Relaxed structures: I-42m Cu2CdSiTe4(110) on Ama2 Sr2SnS4(100)

3 cells of Cu2CdSiTe4(110) on 4 of Sr2SnS4(100), with [1-11] along [001]; the film is strained by +0.9% and −2.7% in the plane and +0.4% along its normal. The learned potential PET-MAD placed the film on the substrate, for up to three pairs of terminations. DFT then relaxed up to 6 Å on each side of the interface, with the rest of the substrate held and the rest of the film rigid, and the same atoms of each slab alone.

The interface (18 Cd, 36 Cu, 64 S, 18 Si, 16 Sn, 32 Sr and 72 Te atoms), relaxed in r2SCAN+rVV10:
256
Lattice="4.1895 5.9473 0 -16.8848 11.8945 0 0 0 60.48" pbc="T T F"
Sr -4.183 11.736 6.83
Sr -12.625 17.683 6.83
S 1.395 6.453 7.006
S -7.047 12.401 7.006
S -5.47 6.173 7.12
S -13.912 12.12 7.12
S -2.026 7.355 8.663
S -10.468 13.302 8.663
Sn -4.41 7.521 8.803
Sn -12.853 13.468 8.803
S 0.215 1.629 8.947
Sn -2.212 1.814 8.924
S -2.569 4.146 8.897
S -8.227 7.576 8.947
Sn -10.654 7.761 8.924
S -4.806 9.914 8.933
S -11.011 10.093 8.897
S -13.248 15.861 8.933
Sr 0.517 4.479 9.075
Sr -7.926 10.427 9.075
Sr -5.493 4.103 9.33
Sr -13.935 10.05 9.33
S -5.092 6.593 10.937
S 1.191 6.664 10.93
S -13.535 12.54 10.937
S -7.251 12.611 10.93
Sr 0.012 0.019 11.402
Sr -8.43 5.966 11.402
Sr -2.135 6.019 11.366
Sr -10.577 11.966 11.366
S -0.506 3.337 11.963
S -8.948 9.284 11.963
S -2.632 9.284 11.963
S -11.075 15.231 11.963
Sr -2.451 2.074 13.913
Sn -5.993 4.462 13.913
Sn 0.323 4.462 13.913
S -3.642 4.895 13.913
S 2.674 4.895 13.913
S -7.079 6.631 13.913
S -0.763 6.631 13.913
Sr -10.893 8.021 13.913
Sr -4.577 8.021 13.913
Sn -14.435 10.409 13.913
Sn -8.119 10.409 13.913
S -12.084 10.842 13.913
S -5.769 10.842 13.913
S -15.521 12.579 13.913
S -9.205 12.579 13.913
Sr -13.019 13.969 13.913
S -0.506 3.337 15.863
S -8.948 9.284 15.863
S -2.632 9.284 15.863
S -11.075 15.231 15.863
Sr -2.129 5.944 16.411
Sr 4.187 5.943 16.411
Sr -10.571 11.891 16.411
Sr -4.255 11.891 16.411
S -5.13 6.594 16.96
S 1.186 6.594 16.96
S -13.573 12.541 16.96
S -7.257 12.541 16.96
S 0.185 1.514 18.91
Sn -2.224 1.807 18.91
S -2.607 4.166 18.91
Sr -5.664 4.338 18.91
Sr 0.652 4.338 18.91
S -8.257 7.461 18.91
S -1.941 7.461 18.91
Sn -10.666 7.754 18.91
Sn -4.35 7.754 18.91
S -11.049 10.113 18.91
S -4.733 10.113 18.91
Sr -14.107 10.285 18.91
Sr -7.791 10.285 18.91
S -10.384 13.409 18.91
Sn -12.793 13.701 18.91
S -13.175 16.06 18.91
S -5.157 6.559 20.838
S -7.249 12.518 20.848
S 1.208 6.592 20.855
S -13.571 12.549 20.87
Sr -8.377 5.935 21.44
Sr -2.073 5.954 21.442
Sr -10.564 11.918 21.417
Sr -16.805 11.947 21.456
S -8.94 9.26 21.844
S -0.459 3.363 21.893
S -2.644 9.274 21.888
S -11.025 15.253 21.902
Sr -4.857 7.993 23.481
Sr -10.85 7.88 23.637
Sr -13.13 14.062 23.685
Sn -8.163 10.35 23.835
S -5.845 10.771 23.845
Sr -2.248 2.017 23.892
Sn 0.412 4.483 23.852
S -3.772 4.813 23.911
S 2.737 4.94 23.889
S -0.65 6.676 23.924
Sn -14.449 10.403 23.913
S -12.085 10.807 23.863
Sn -6.141 4.332 23.97
S -9.17 12.553 23.953
S -15.506 12.528 24.122
S -7.191 6.47 24.173
S -2.978 8.789 25.633
S -9.271 9.208 25.7
S -0.473 3.433 25.783
S -10.985 14.959 25.759
Sr -2.164 5.794 26.198
Sr -10.689 11.865 26.263
Cu -14.81 10.436 27.403
Te -3.846 2.967 27.545
Cu -8.088 9.389 27.532
Cu -2.088 9.443 27.523
Te -6.675 11.426 27.461
Te -13.816 12.764 27.455
Te -0.331 2.335 29.427
Si -5.451 11.6 29.543
Si -2.598 3.469 29.634
Te -1.648 5.853 29.555
Te -8.479 7.971 29.576
Te -3.186 10.337 29.581
Te -10.241 12.263 29.56
Si -12.59 13.293 29.576
Te -11.663 15.706 29.602
Cd 3.325 5.73 30.197
Cd -3.572 7.695 30.246
Cd -10.552 9.625 30.277
Te -6.842 11.009 31.616
Cu 0.782 2.406 31.72
Te -4.06 2.983 31.659
Te -13.979 12.856 31.659
Cu -6.134 4.456 31.813
Cu -0.559 6.484 31.793
Cu -14.661 10.404 31.766
Cu -8.985 12.373 31.797
Cu -7.518 8.559 31.862
Te -12.564 8.923 32.033
Te 1.461 4.905 32.064
Te -5.529 6.95 32.055
Te -0.316 1.925 34.002
Cd -2.618 3.509 34.001
Si 3.004 5.498 34.005
Te -1.844 6.194 34.002
Si -4.021 7.481 34.005
Te -8.869 8.176 34.002
Si -11.046 9.463 34.005
Te -3.152 9.855 34.002
Cd -5.454 11.439 34.001
Te -10.176 11.837 34.002
Cd -12.478 13.421 34.001
Te -11.704 16.106 34.002
Te 1.527 4.958 35.997
Te -5.498 6.94 35.997
Te -12.522 8.922 35.997
Cu 0.898 2.497 36.174
Cu -6.127 4.48 36.174
Cu -0.52 6.463 36.173
Cu -7.545 8.446 36.173
Cu -14.569 10.428 36.173
Cu -8.962 12.409 36.174
Te -4.078 2.976 36.355
Te -6.913 10.905 36.355
Te -13.938 12.888 36.355
Te -0.426 2.229 38.346
Si -2.603 3.516 38.349
Cd 2.989 5.492 38.346
Te -1.734 5.89 38.346
Cd -4.036 7.474 38.346
Te -8.759 7.872 38.346
Cd -11.061 9.457 38.346
Te -3.262 10.158 38.346
Si -5.439 11.446 38.349
Te -10.286 12.141 38.346
Si -12.464 13.428 38.349
Te -11.594 15.802 38.346
Te -4.08 2.975 40.342
Te -6.915 10.905 40.342
Te -13.94 12.887 40.342
Cu 0.898 2.499 40.517
Cu -6.127 4.481 40.517
Cu -0.52 6.462 40.519
Cu -7.544 8.444 40.519
Cu -14.569 10.427 40.519
Cu -8.962 12.411 40.517
Te 1.53 4.958 40.7
Te -5.495 6.94 40.7
Te -12.52 8.923 40.7
Te -0.316 1.925 42.691
Cd -2.618 3.509 42.69
Si 3.004 5.498 42.694
Te -1.844 6.194 42.691
Si -4.021 7.481 42.694
Te -8.869 8.176 42.691
Si -11.046 9.463 42.694
Te -3.152 9.855 42.691
Cd -5.454 11.439 42.69
Te -10.176 11.837 42.691
Cd -12.478 13.421 42.69
Te -11.704 16.106 42.691
Te 1.527 4.958 44.686
Te -5.498 6.94 44.686
Te -12.522 8.922 44.686
Cu 0.898 2.497 44.863
Cu -6.127 4.48 44.863
Cu -0.52 6.463 44.861
Cu -7.545 8.446 44.861
Cu -14.569 10.428 44.861
Cu -8.962 12.409 44.863
Te -4.078 2.976 45.044
Te -6.913 10.905 45.044
Te -13.938 12.888 45.044
Te -0.426 2.229 47.035
Si -2.603 3.516 47.038
Cd 2.989 5.492 47.035
Te -1.734 5.89 47.035
Cd -4.036 7.474 47.035
Te -8.759 7.872 47.035
Cd -11.061 9.457 47.035
Te -3.262 10.158 47.035
Si -5.439 11.446 47.038
Te -10.286 12.141 47.035
Si -12.464 13.428 47.038
Te -11.594 15.802 47.035
Te -4.128 2.959 48.981
Te -6.963 10.889 48.981
Te -13.988 12.871 48.981
Cu 0.973 2.629 49.128
Cu -6.051 4.612 49.128
Cu -8.887 12.541 49.128
Te 1.565 5.077 49.435
Cu -0.668 6.39 49.354
Te -5.459 7.059 49.435
Cu -7.693 8.372 49.354
Te -12.484 9.041 49.435
Cu -10.528 16.302 49.354
Cd -2.272 3.921 50.78
Cd -5.107 11.851 50.78
Cd -12.132 13.833 50.78
Te -0.337 1.982 51.23
Te -3.172 9.912 51.23
Te -10.197 11.895 51.23
Si 3.005 5.516 51.526
Si -4.02 7.498 51.526
Si -11.045 9.481 51.526
Te -1.729 6.423 51.692
Te -8.754 8.405 51.692
Te -11.589 16.335 51.692
Cu 0.876 3.363 52.818
Cu -6.148 5.346 52.818
Cu -8.984 13.275 52.818
Te 1.77 5.437 53.648
Te -5.255 7.42 53.648
Te -12.279 9.402 53.648

The strained slab of I-42m Cu2CdSiTe4(110) alone (18 Cd, 36 Cu, 18 Si and 72 Te atoms), relaxed in r2SCAN+rVV10:
144
Lattice="4.1895 5.9473 0 -16.8848 11.8945 0 0 0 40.32" pbc="T T F"
Te -3.861 3.421 7.04
Te -6.696 11.35 7.04
Te -13.721 13.333 7.04
Cu -0.588 7.296 7.839
Cu -7.613 9.278 7.839
Cu -14.638 11.261 7.839
Te -0.349 2.42 9.013
Te -3.184 10.349 9.013
Te -10.209 12.332 9.013
Si -2.642 3.512 9.166
Si -5.477 11.442 9.166
Si -12.502 13.424 9.166
Te -1.78 5.925 9.436
Te -8.805 7.908 9.436
Te -11.64 15.838 9.436
Cd 3.299 5.862 9.898
Cd -3.726 7.845 9.898
Cd -10.75 9.827 9.898
Cu 0.741 2.411 11.334
Te -4.07 3.062 11.252
Cu -2.095 10.341 11.334
Te -6.906 10.992 11.252
Cu -9.119 12.323 11.334
Te -13.93 12.974 11.252
Cu -0.479 6.562 11.537
Cu -7.504 8.545 11.536
Cu -14.529 10.527 11.537
Te 1.448 4.919 11.708
Te -5.576 6.902 11.708
Te -12.601 8.884 11.708
Te -0.335 1.914 13.644
Cd -2.637 3.498 13.644
Si 2.985 5.487 13.647
Te -1.863 6.182 13.644
Si -4.04 7.47 13.647
Te -8.887 8.165 13.644
Si -11.064 9.452 13.647
Te -3.17 9.844 13.644
Cd -5.472 11.428 13.644
Te -10.195 11.826 13.644
Cd -12.497 13.41 13.644
Te -11.723 16.094 13.644
Te 1.509 4.946 15.64
Te -5.516 6.929 15.64
Te -12.541 8.911 15.64
Cu 0.879 2.486 15.817
Cu -6.145 4.468 15.817
Cu -0.538 6.452 15.815
Cu -7.563 8.434 15.815
Cu -14.588 10.417 15.815
Cu -8.981 12.398 15.817
Te -4.096 2.964 15.998
Te -6.931 10.894 15.998
Te -13.956 12.876 15.998
Te -0.445 2.217 17.989
Si -2.622 3.505 17.992
Cd 2.97 5.48 17.988
Te -1.753 5.879 17.989
Cd -4.055 7.463 17.988
Te -8.777 7.861 17.989
Cd -11.079 9.445 17.988
Te -3.28 10.147 17.989
Si -5.457 11.434 17.992
Te -10.305 12.13 17.989
Si -12.482 13.417 17.992
Te -11.613 15.791 17.989
Te -4.099 2.964 19.984
Te -6.934 10.893 19.984
Te -13.959 12.876 19.984
Cu 0.879 2.487 20.16
Cu -6.146 4.47 20.16
Cu -0.538 6.451 20.161
Cu -7.563 8.433 20.161
Cu -14.588 10.416 20.161
Cu -8.981 12.399 20.16
Te 1.511 4.947 20.342
Te -5.514 6.929 20.342
Te -12.539 8.911 20.342
Te -0.335 1.914 22.333
Cd -2.637 3.498 22.333
Si 2.985 5.487 22.336
Te -1.863 6.182 22.333
Si -4.04 7.47 22.336
Te -8.887 8.165 22.333
Si -11.064 9.452 22.336
Te -3.17 9.844 22.333
Cd -5.472 11.428 22.333
Te -10.195 11.826 22.333
Cd -12.497 13.41 22.333
Te -11.723 16.094 22.333
Te 1.509 4.946 24.329
Te -5.516 6.929 24.329
Te -12.541 8.911 24.329
Cu 0.879 2.486 24.506
Cu -6.145 4.468 24.506
Cu -0.538 6.452 24.504
Cu -7.563 8.434 24.504
Cu -14.588 10.417 24.504
Cu -8.981 12.398 24.506
Te -4.096 2.964 24.686
Te -6.931 10.894 24.686
Te -13.956 12.876 24.686
Te -0.445 2.217 26.677
Si -2.622 3.505 26.681
Cd 2.97 5.48 26.677
Te -1.753 5.879 26.678
Cd -4.055 7.463 26.677
Te -8.777 7.861 26.678
Cd -11.079 9.445 26.677
Te -3.28 10.147 26.677
Si -5.457 11.434 26.681
Te -10.305 12.13 26.677
Si -12.482 13.417 26.681
Te -11.613 15.791 26.678
Te -4.147 2.948 28.623
Te -6.982 10.878 28.623
Te -14.007 12.86 28.623
Cu 0.955 2.618 28.77
Cu -6.07 4.6 28.77
Cu -8.905 12.53 28.77
Cu -0.687 6.379 28.997
Cu -7.712 8.361 28.997
Cu -10.547 16.291 28.997
Te 1.547 5.065 29.077
Te -5.478 7.048 29.077
Te -12.503 9.03 29.077
Cd -2.291 3.91 30.423
Cd -5.126 11.839 30.423
Cd -12.151 13.822 30.423
Te -0.355 1.971 30.872
Te -3.19 9.901 30.872
Te -10.215 11.883 30.872
Si 2.986 5.505 31.169
Si -4.039 7.487 31.169
Si -11.064 9.47 31.169
Te -1.748 6.411 31.334
Te -8.773 8.394 31.334
Te -11.608 16.323 31.334
Cu 0.858 3.352 32.461
Cu -6.167 5.334 32.461
Cu -9.002 13.264 32.461
Te 1.752 5.426 33.29
Te -5.273 7.408 33.29
Te -12.298 9.391 33.29
